Relaxed surfaces of PtPd3Sb4 (P2/m)

Miller indices refer to the conventional cell with roughly a = 7.1 Å, b = 4.1 Å, c = 5.6 Å, beta = 90.1°. A slab's termination, or an adsorbate's site, needn't be the most stable one. Unless it was free, the lattice is the bulk crystal's, which may come from another functional.

A (110) slab (9 Pd, 3 Pt and 12 Sb atoms), relaxed in r2SCAN:
24
Lattice="5.6443 0 0 0.0095 8.2335 0 0 0 23.7754" pbc="T T F"
Sb 4.596 4.14 7.284
Sb 3.962 8.201 7.32
Pd 5.617 1.811 8.463
Pd 2.883 2.371 8.476
Pd 2.858 5.856 8.457
Pt 5.617 6.449 8.491
Sb 1.694 0.004 9.381
Sb 1.144 4.112 9.419
Sb 4.258 2.064 10.782
Sb 4.254 6.194 10.786
Pd 0.005 0.01 11.888
Pd 2.827 0.01 11.888
Pt 0.01 4.126 11.888
Pd 2.832 4.126 11.888
Sb 1.409 2.059 12.989
Sb 1.405 6.189 12.993
Sb 3.96 0.015 14.395
Sb 4.52 4.141 14.357
Pt 0.047 1.804 15.284
Pd 2.805 2.397 15.319
Pd 2.78 5.882 15.299
Pd 0.047 6.442 15.312
Sb 1.701 0.052 16.455
Sb 1.067 4.113 16.491

A (110) slab with H added as an adsorbate (1 H, 9 Pd, 3 Pt and 12 Sb atoms), relaxed in r2SCAN with the first 16 atoms held:
25
Lattice="5.6443 0 0 0.0095 8.2335 0 0 0 23.7754" pbc="T T F"
Sb 4.596 4.14 6.034
Sb 3.962 8.201 6.07
Pd 5.617 1.811 7.213
Pd 2.883 2.371 7.226
Pd 2.858 5.856 7.207
Pt 5.617 6.449 7.241
Sb 1.694 0.004 8.131
Sb 1.144 4.112 8.169
Sb 4.258 2.064 9.532
Sb 4.254 6.194 9.536
Pd 0.005 0.01 10.638
Pd 2.827 0.01 10.638
Pt 0.01 4.126 10.638
Pd 2.832 4.126 10.638
Sb 1.409 2.059 11.739
Sb 1.405 6.189 11.743
Sb 4.219 0.012 13.068
Sb 4.376 4.145 13.06
Pd 2.835 6.122 14.004
Pd 2.856 2.152 14.132
Pd 0.065 6.252 14.075
Pt 0.068 2.02 14.182
Sb 1.542 8.223 15.24
H 4.462 2.053 15.269
Sb 1.335 4.18 15.259

A (110) slab with H added as an adsorbate (1 H, 9 Pd, 3 Pt and 12 Sb atoms), relaxed in r2SCAN with the first 16 atoms held:
25
Lattice="5.6443 0 0 0.0095 8.2335 0 0 0 23.7754" pbc="T T F"
Sb 4.596 4.14 6.034
Sb 3.962 8.201 6.07
Pd 5.617 1.811 7.213
Pd 2.883 2.371 7.226
Pd 2.858 5.856 7.207
Pt 5.617 6.449 7.241
Sb 1.694 0.004 8.131
Sb 1.144 4.112 8.169
Sb 4.258 2.064 9.532
Sb 4.254 6.194 9.536
Pd 0.005 0.01 10.638
Pd 2.827 0.01 10.638
Pt 0.01 4.126 10.638
Pd 2.832 4.126 10.638
Sb 1.409 2.059 11.739
Sb 1.405 6.189 11.743
Sb 4.34 4.134 13.05
Sb 4.19 0.026 13.063
Pt 0.05 2.007 14.035
Pd 2.842 2.158 14.058
Pd 2.824 6.152 14.143
Pd 0.023 6.227 14.169
Sb 1.489 0.081 15.245
H 4.246 6.201 15.192
Sb 1.305 4.076 15.26

A (110) slab with CO added as an adsorbate (1 C, 1 O, 9 Pd, 3 Pt and 12 Sb atoms), relaxed in r2SCAN with the first 16 atoms held:
26
Lattice="5.6443 0 0 0.0095 8.2335 0 0 0 23.7754" pbc="T T F"
Sb 4.596 4.14 6.034
Sb 3.962 8.201 6.07
Pd 5.617 1.811 7.213
Pd 2.883 2.371 7.226
Pd 2.858 5.856 7.207
Pt 5.617 6.449 7.241
Sb 1.694 0.004 8.131
Sb 1.144 4.112 8.169
Sb 4.258 2.064 9.532
Sb 4.254 6.194 9.536
Pd 0.005 0.01 10.638
Pd 2.827 0.01 10.638
Pt 0.01 4.126 10.638
Pd 2.832 4.126 10.638
Sb 1.409 2.059 11.739
Sb 1.405 6.189 11.743
Sb 4.407 0.041 13.077
Sb 4.577 4.111 13.118
Pd 3.025 6.124 13.821
Pd 2.95 2.143 13.895
Pd 0.229 6.264 14.151
Pt 0.2 2.004 14.405
Sb 1.682 4.249 15.228
Sb 1.865 8.15 15.231
C 5.092 1.966 16.14
O 4.68 1.947 17.206

A (110) slab with CO added as an adsorbate (1 C, 1 O, 9 Pd, 3 Pt and 12 Sb atoms), relaxed in r2SCAN with the first 16 atoms held:
26
Lattice="5.6443 0 0 0.0095 8.2335 0 0 0 23.7754" pbc="T T F"
Sb 4.596 4.14 6.034
Sb 3.962 8.201 6.07
Pd 5.617 1.811 7.213
Pd 2.883 2.371 7.226
Pd 2.858 5.856 7.207
Pt 5.617 6.449 7.241
Sb 1.694 0.004 8.131
Sb 1.144 4.112 8.169
Sb 4.258 2.064 9.532
Sb 4.254 6.194 9.536
Pd 0.005 0.01 10.638
Pd 2.827 0.01 10.638
Pt 0.01 4.126 10.638
Pd 2.832 4.126 10.638
Sb 1.409 2.059 11.739
Sb 1.405 6.189 11.743
Sb 4.174 0.01 13.04
Sb 4.369 4.13 13.036
Pt 0.042 1.975 14.013
Pd 2.849 2.17 14.025
Pd 2.842 6.141 14.253
Pd 0.026 6.224 14.27
Sb 1.499 0.124 15.288
Sb 1.309 4.007 15.298
C 4.252 6.185 15.777
O 4.218 6.177 16.933

A (110) slab with CO added as an adsorbate (1 C, 1 O, 9 Pd, 3 Pt and 12 Sb atoms), relaxed in r2SCAN with the first 16 atoms held:
26
Lattice="5.6443 0 0 0.0095 8.2335 0 0 0 23.7754" pbc="T T F"
Sb 4.596 4.14 6.034
Sb 3.962 8.201 6.07
Pd 5.617 1.811 7.213
Pd 2.883 2.371 7.226
Pd 2.858 5.856 7.207
Pt 5.617 6.449 7.241
Sb 1.694 0.004 8.131
Sb 1.144 4.112 8.169
Sb 4.258 2.064 9.532
Sb 4.254 6.194 9.536
Pd 0.005 0.01 10.638
Pd 2.827 0.01 10.638
Pt 0.01 4.126 10.638
Pd 2.832 4.126 10.638
Sb 1.409 2.059 11.739
Sb 1.405 6.189 11.743
Sb 4.251 8.221 13.047
Sb 4.391 4.113 13.05
Pd 2.864 6.097 13.966
Pd 0.08 6.225 14.067
Pt 0.111 2 14.239
Pd 2.925 2.096 14.29
Sb 1.414 4.206 15.291
Sb 1.573 8.13 15.286
C 4.43 2.035 15.75
O 4.346 2.049 16.91

A (110) slab (9 Pd, 3 Pt and 12 Sb atoms), relaxed in r2SCAN with the first 16 atoms held:
24
Lattice="5.6443 0 0 0.0095 8.2335 0 0 0 23.7754" pbc="T T F"
Sb 4.596 4.14 6.034
Sb 3.962 8.201 6.07
Pd 5.617 1.811 7.213
Pd 2.883 2.371 7.226
Pd 2.858 5.856 7.207
Pt 5.617 6.449 7.241
Sb 1.694 0.004 8.131
Sb 1.144 4.112 8.169
Sb 4.258 2.064 9.532
Sb 4.254 6.194 9.536
Pd 0.005 0.01 10.638
Pd 2.827 0.01 10.638
Pt 0.01 4.126 10.638
Pd 2.832 4.126 10.638
Sb 1.409 2.059 11.739
Sb 1.405 6.189 11.743
Sb 4.16 0.004 13.112
Sb 4.342 4.134 13.09
Pt 0.049 1.99 14.039
Pd 2.795 6.107 14.048
Pd 2.83 2.16 14.075
Pd 0.038 6.243 14.07
Sb 1.493 0.029 15.198
Sb 1.274 4.111 15.218
